Relaxed surfaces of Sb3As3Se16W8 (P3)

Miller indices refer to the conventional cell with roughly a = 6.6 Å, c = 18.5 Å. A slab's termination, or an adsorbate's site, needn't be the most stable one. Unless it was free, the lattice is the bulk crystal's, which may come from another functional.

A (0001) slab (3 As, 3 Sb, 16 Se and 8 W atoms), relaxed in r2SCAN+D4 with the first 12 atoms held:
30
Lattice="6.6097 0 0 -3.3049 5.7242 0 0 0 29.7119" pbc="T T F"
Se 1.654 0.95 13.986
Se 4.96 0.957 13.986
Se 0 3.816 13.986
Se 3.301 3.817 13.986
W 0.005 1.909 15.65
W 3.305 1.908 15.648
W -1.654 4.765 15.65
W 1.649 4.774 15.65
Se 1.657 0.946 17.311
Se 4.962 0.961 17.311
Se 0 3.816 17.318
Se 3.296 3.816 17.311
Se 0.001 1.908 7.374
Se 3.305 1.908 7.374
Se -1.653 4.77 7.374
Se 1.652 4.771 7.374
W 1.653 0.954 9.037
W 4.957 0.954 9.037
W 0 3.816 9.037
W 3.305 3.816 9.037
Se 0 1.908 10.7
Se 3.305 1.908 10.7
Se -1.653 4.77 10.7
Se 1.652 4.77 10.7
As 1.098 1.914 20.854
As -2.197 3.817 20.854
As 1.099 5.718 20.854
Sb 2.202 0.004 22.346
Sb 5.505 1.905 22.346
Sb 2.208 3.816 22.346

A (0001) slab (3 As, 3 Sb, 16 Se and 8 W atoms), relaxed in r2SCAN+D4 with the first 6 atoms held:
30
Lattice="6.6097 0 0 -3.3049 5.7242 0 0 0 30.1873" pbc="T T F"
As 1.093 1.914 14.232
As -2.194 3.82 14.232
As 1.1 5.714 14.232
Sb 2.204 0.01 15.726
Sb 5.499 1.904 15.726
Sb 2.211 3.81 15.726
Se 1.654 0.95 7.37
Se 4.96 0.957 7.37
Se 0 3.816 7.37
Se 3.301 3.817 7.37
W 0.005 1.909 9.033
W 3.305 1.908 9.032
W -1.654 4.765 9.033
W 1.649 4.774 9.033
Se 1.657 0.946 10.694
Se 4.962 0.961 10.694
Se 0 3.816 10.702
Se 3.296 3.816 10.694
Se 0.008 1.908 19.493
Se 3.305 1.908 19.486
Se -1.657 4.763 19.493
Se 1.648 4.778 19.493
W 1.656 0.951 21.154
W 4.959 0.959 21.154
W 0 3.816 21.155
W 3.3 3.815 21.154
Se 0.004 1.908 22.817
Se 3.305 1.908 22.817
Se -1.655 4.767 22.817
Se 1.651 4.774 22.817
